Relaxed point defects in Be2CuAlTe4 (Pmn21)

Each is one defect in a periodic cell, named by the atoms that it adds and removes. Nearby atoms may have rearranged, and its site needn't be the most stable one. Unless it was free, the lattice is the bulk crystal's, which may come from another functional.

One interstitial H atom (Al6Be12Cu6HTe24, charge -1), loosely relaxed in r2SCAN+rVV10:
49
Lattice="0 7.1058 -6.7819 8.1927 0 -6.7819 -8.1927 -7.1058 -6.7819" pbc="T T T"
Te -0.025 -1.082 -17.73
Al -0.062 1.601 -16.867
Te 1.99 -2.437 -14.578
Te -2.05 -2.412 -14.533
Te 6.206 4.693 -14.512
Te -0.016 -5.815 -14.371
Te -4.103 1.276 -14.426
Te 4.061 1.284 -14.415
Te -0.018 1.204 -14.262
Be -2.093 -4.679 -13.668
Cu -0.013 -1.226 -13.568
Be 2.004 2.413 -13.597
Al -4.147 -1.184 -13.518
Be -2.052 2.39 -13.537
Te -2.249 -4.734 -11.246
Te 2.139 -4.647 -11.194
Te -2.122 2.404 -11.085
Te 2.068 2.434 -11.129
Te 6.081 2.496 -11.143
Te -4.097 -1.312 -10.958
Te 0.113 -1.307 -11.034
Te 4.191 -1.245 -11.002
Te 4.069 5.826 -10.968
Be 2.173 -2.393 -10.276
Be -6.196 -2.298 -10.288
Cu -4.218 -5.957 -10.178
Cu -4.142 1.104 -10.186
Al -0.012 1.169 -10.193
Cu 4.098 1.185 -10.203
Be 2.051 4.688 -10.193
Be 6.191 4.787 -10.22
Be -1.225 -2.996 -9.92
H -0.149 -3.805 -9.461
Te 2.008 -2.442 -7.791
Te -1.977 -2.473 -7.674
Te 4.047 1.269 -7.658
Te 1.967 4.692 -7.739
Te -0.022 1.268 -7.568
Be -6.143 -4.68 -6.862
Al -4.105 -1.215 -6.862
Cu 0.025 -1.168 -6.773
Al 4.075 -1.212 -6.812
Be -2.082 2.428 -6.827
Be 2.011 2.433 -6.829
Cu -0.012 5.982 -6.709
Te 2.028 2.491 -4.371
Te 0.026 -1.271 -4.227
Be -1.999 -2.421 -3.426
Al -0.027 1.232 -3.428

One interstitial H atom (Al12Be24Cu12HTe48, charge +1), relaxed in r2SCAN+rVV10:
97
Lattice="8.1927 7.1058 -6.7819 -8.1927 7.1058 -6.7819 0 14.2115 6.7819" pbc="T T T"
Te 0.006 12.93 -10.98
Be -2.018 11.796 -10.165
Be 2.037 11.797 -10.167
Al 0.007 15.421 -10.162
Te -1.995 11.755 -7.71
Te 1.987 11.759 -7.71
Te -1.994 18.865 -7.715
Te 1.997 18.865 -7.714
Te -4.095 8.369 -7.59
Te 4.103 8.373 -7.588
Te -4.094 15.483 -7.583
Te 4.089 15.483 -7.585
Te 0.012 8.37 -7.547
Te 0.003 15.47 -7.536
Te 0.001 22.573 -7.539
Be -6.147 9.492 -6.783
Be -2.05 9.501 -6.788
Be 2.064 9.507 -6.784
Be 6.146 9.488 -6.762
Al -4.091 12.995 -6.777
Al 4.073 12.999 -6.761
Be -2.043 16.609 -6.785
Be 2.046 16.614 -6.779
Cu 0.003 20.144 -6.754
Cu -0.004 13.046 -6.739
Cu -0.006 27.242 -6.744
H -0.99 6.241 -5.643
Te -6.095 9.548 -4.326
Te 6.098 9.541 -4.311
Te -2.117 9.552 -4.328
Te 2.119 9.556 -4.326
Te -6.092 16.648 -4.316
Te -2.097 16.644 -4.324
Te 6.093 16.649 -4.319
Te 2.099 16.657 -4.316
Te -2.091 23.756 -4.316
Te 2.101 23.755 -4.319
Te -4.102 12.941 -4.151
Te 0.001 12.931 -4.196
Te 0.004 20.032 -4.205
Te -4.106 5.839 -4.14
Te 4.131 5.842 -4.149
Te 4.098 12.948 -4.137
Te -4.092 20.037 -4.15
Te 4.092 20.042 -4.142
Te -0.012 5.844 -4.045
Be 2.195 4.6 -3.392
Al -0.001 8.433 -3.351
Be -6.148 11.804 -3.392
Be -2.049 11.816 -3.391
Be 2.052 11.817 -3.383
Be 6.151 11.805 -3.393
Cu -4.096 15.37 -3.351
Al 0.004 15.422 -3.387
Be -6.144 18.904 -3.394
Be -2.036 18.906 -3.428
Be 2.036 18.913 -3.396
Be 6.144 18.904 -3.395
Al 0.007 22.522 -3.399
Be -2.128 4.648 -3.33
Cu -4.107 8.271 -3.341
Cu 4.1 8.271 -3.337
Cu 4.096 15.38 -3.346
Cu -4.072 22.457 -3.349
Cu 4.09 22.469 -3.349
Te 2.004 4.651 -0.955
Te -2.02 4.644 -0.898
Te -2 11.759 -0.933
Te 1.996 11.759 -0.926
Te -2.025 18.84 -0.948
Te -6.202 18.858 -0.934
Te 2 18.862 -0.908
Te 6.192 18.855 -0.934
Te -4.099 15.473 -0.808
Te 0.001 15.459 -0.756
Te 4.099 15.476 -0.805
Te -0.001 1.249 -0.746
Te 0 8.376 -0.737
Cu -0.002 5.933 0.017
Be -2.062 9.509 0.006
Be 2.06 9.509 0.011
Al -4.099 12.983 0.009
Cu -0.003 13.032 0.039
Al 4.099 12.984 0.003
Be -6.144 16.601 0.001
Be -2.049 16.579 0.004
Be 2.05 16.58 0.001
Be 6.145 16.6 0.004
Al -4.119 20.094 0.009
Cu -0.002 20.097 0.026
Al 4.112 20.101 0.007
Te -2.098 16.642 2.464
Te 2.108 16.602 2.456
Te 0.003 5.825 2.569
Te -0.001 12.923 2.585
Al 0.001 8.314 3.396
Al -0.006 15.405 3.414

One interstitial H atom (Al12Be24Cu12HTe48, atomic moments summing to 0.7 μB), relaxed in r2SCAN+rVV10:
97
Lattice="8.1927 7.1058 -6.7819 -8.1927 7.1058 -6.7819 0 14.2115 6.7819" pbc="T T T"
Te 0.004 12.942 -10.993
Be -2.041 11.835 -10.181
Be 2.037 11.807 -10.174
Al 0.004 15.429 -10.177
Te -2 11.824 -7.721
Te 1.992 11.783 -7.712
Te -2.011 18.909 -7.72
Te 1.982 18.872 -7.721
Te -4.088 8.437 -7.617
Te -0.016 8.437 -7.575
Te 4.096 8.397 -7.586
Te -4.112 15.506 -7.597
Te 4.086 15.505 -7.577
Te -0.003 15.493 -7.55
Te 0.006 22.641 -7.543
Be -6.154 9.511 -6.79
Be 2.053 9.525 -6.79
Be 6.141 9.514 -6.766
Be -2.069 9.578 -6.81
Al -4.105 13.021 -6.774
Al 4.089 13.012 -6.769
Be -2.057 16.627 -6.826
Be 2.034 16.631 -6.772
Cu 0.001 20.196 -6.775
Cu 0.043 27.242 -6.765
Cu 0.003 13.075 -6.739
H -2.004 6.634 -6.18
Te -2.107 16.623 -4.379
Te -6.092 9.551 -4.333
Te -2.109 9.564 -4.337
Te 2.088 9.555 -4.333
Te 6.091 9.561 -4.311
Te -6.093 16.685 -4.306
Te 2.081 16.681 -4.302
Te 6.09 16.67 -4.319
Te -2.105 23.795 -4.338
Te 2.1 23.772 -4.335
Te -0.004 12.932 -4.197
Te -4.1 20.068 -4.171
Te -0.002 20.058 -4.231
Te -4.096 5.831 -4.102
Te 0.001 5.823 -4.138
Te 4.096 5.853 -4.148
Te -4.103 12.949 -4.145
Te 4.087 12.965 -4.141
Te 4.075 20.051 -4.123
Be -2.046 18.889 -3.536
Be -2.062 4.699 -3.352
Be 2.069 4.696 -3.383
Al -0.018 8.341 -3.383
Cu 4.085 8.284 -3.356
Be -6.148 11.805 -3.399
Be -2.054 11.811 -3.387
Be 2.044 11.811 -3.395
Be 6.143 11.828 -3.397
Cu -4.106 15.377 -3.353
Al -0.009 15.421 -3.388
Cu 4.087 15.4 -3.351
Be 6.14 18.924 -3.383
Cu -4.09 22.498 -3.371
Cu 4.09 22.492 -3.351
Al -0.01 22.551 -3.422
Cu -4.096 8.272 -3.346
Be -6.123 18.933 -3.32
Be 2.008 18.937 -3.345
Te -2.041 18.638 -1.124
Te -2.002 4.663 -0.901
Te 1.997 4.668 -0.926
Te -2.009 11.773 -0.919
Te 1.999 11.766 -0.938
Te 6.17 18.91 -0.926
Te -6.054 18.98 -0.868
Te 1.835 18.979 -0.861
Te -0.012 1.266 -0.751
Te -0.006 8.389 -0.752
Te 0.019 15.423 -0.753
Te -4.119 15.463 -0.803
Te 4.073 15.547 -0.81
Cu 0 5.96 0.043
Be -2.058 9.52 0.006
Be 2.047 9.525 0.013
Al -4.122 12.981 0.025
Al 4.074 13.042 -0.013
Be -2.046 16.495 -0.004
Be -6.13 16.7 -0.019
Be 2.005 16.674 -0.001
Be 6.135 16.652 -0.014
Al 4.042 20.116 0.006
Cu 0.007 13.01 0.068
Al -3.754 20.211 0.08
Cu -0.518 20.28 0.131
Te -2.1 16.659 2.45
Te 2.088 16.657 2.46
Te 0.002 5.846 2.589
Te 0.01 12.925 2.613
Al 0.002 8.343 3.398
Al -0.012 15.423 3.404
